Relaxed crystal structures

Re2BeB (Amm2), relaxed in r2SCAN:
{"group": "Amm2", "cell": {"a": 3.128, "b": 3.068, "c": 8.574}, "sites": [["Re", "2a", 0, 0, 0.153], ["Re", "2b", 0.5, 0, 0.8681], ["B", "2a", 0, 0, 0.4442], ["Be", "2b", 0.5, 0, 0.5779]]}

Re2BeSi (Fm-3m), relaxed in r2SCAN:
{"group": "Fm-3m", "cell": {"a": 5.803}, "sites": [["Re", "8c", 0.25, 0.25, 0.25], ["Be", "4a", 0, 0, 0], ["Si", "4b", 0.5, 0.5, 0.5]]}

Re2BeSi (P4mm), relaxed in r2SCAN:
{"group": "P4mm", "cell": {"a": 2.95, "c": 5.622}, "sites": [["Re", "1a", 0, 0, 0], ["Re", "1b", 0.5, 0.5, 0.2992], ["Be", "1a", 0, 0, 0.5254], ["Si", "1b", 0.5, 0.5, 0.7432]]}

Re2BeAl (P4mm), relaxed in r2SCAN:
{"group": "P4mm", "cell": {"a": 2.987, "c": 5.828}, "sites": [["Re", "1a", 0, 0, 0], ["Re", "1b", 0.5, 0.5, 0.2586], ["Be", "1a", 0, 0, 0.4834], ["Al", "1b", 0.5, 0.5, 0.7183]]}

Re2BeB (P3m1), relaxed in r2SCAN:
{"group": "P3m1", "cell": {"a": 2.876, "c": 6.174}, "sites": [["Re", "1b", "1/3", "2/3", 0], ["Be", "1c", "2/3", "1/3", 0.2707], ["B", "1b", "1/3", "2/3", 0.4169], ["Re", "1c", "2/3", "1/3", 0.6544]]}

Re2BeB (Cmcm), relaxed in r2SCAN:
{"group": "Cmcm", "cell": {"a": 3.019, "b": 19.079, "c": 2.98}, "sites": [["B", "4c", 0, 0.0278, 0.25], ["Re", "4c", 0, 0.4342, 0.25], ["Be", "4c", 0, 0.1409, 0.25], ["Re", "4c", 0, 0.2889, 0.25]]}

Re2AlB (Cmcm), relaxed in r2SCAN:
{"group": "Cmcm", "cell": {"a": 3.019, "b": 21.001, "c": 3.007}, "sites": [["B", "4c", 0, 0.0254, 0.25], ["Re", "4c", 0, 0.44, 0.25], ["Al", "4c", 0, 0.1402, 0.25], ["Re", "4c", 0, 0.2879, 0.25]]}

Re2AlSi (P4mm), relaxed in r2SCAN:
{"group": "P4mm", "cell": {"a": 3.11, "c": 5.65}, "sites": [["Re", "1a", 0, 0, 0], ["Re", "1b", 0.5, 0.5, 0.3004], ["Al", "1a", 0, 0, 0.5307], ["Si", "1b", 0.5, 0.5, 0.7806]]}

TiRe2Si (Fm-3m), relaxed in BEEF-vdW:
{"group": "Fm-3m", "cell": {"a": 6.099}, "sites": [["Re", "8c", 0.25, 0.25, 0.25], ["Ti", "4a", 0, 0, 0], ["Si", "4b", 0.5, 0.5, 0.5]]}

TiRe2Al (Fm-3m), relaxed in BEEF-vdW:
{"group": "Fm-3m", "cell": {"a": 6.188}, "sites": [["Re", "8c", 0.25, 0.25, 0.25], ["Ti", "4a", 0, 0, 0], ["Al", "4b", 0.5, 0.5, 0.5]]}

NbRe2Si (Fm-3m), relaxed in r2SCAN:
{"group": "Fm-3m", "cell": {"a": 6.174}, "sites": [["Re", "8c", 0.25, 0.25, 0.25], ["Nb", "4a", 0, 0, 0], ["Si", "4b", 0.5, 0.5, 0.5]]}

TiRe2B (Cmcm), relaxed in r2SCAN:
{"group": "Cmcm", "cell": {"a": 3.074, "b": 9.226, "c": 7.155}, "sites": [["Ti", "4c", 0, 0.0561, 0.25], ["Re", "8f", 0, 0.3545, 0.0567], ["B", "4c", 0, 0.7628, 0.25]]}

Re2AlB (P63/mmc), relaxed in r2SCAN:
{"group": "P6_3/mmc", "cell": {"a": 2.818, "c": 14.801}, "sites": [["Re", "4f", "1/3", "2/3", 0.1497], ["Al", "2a", 0, 0, 0], ["B", "2d", "2/3", "1/3", 0.25]]}
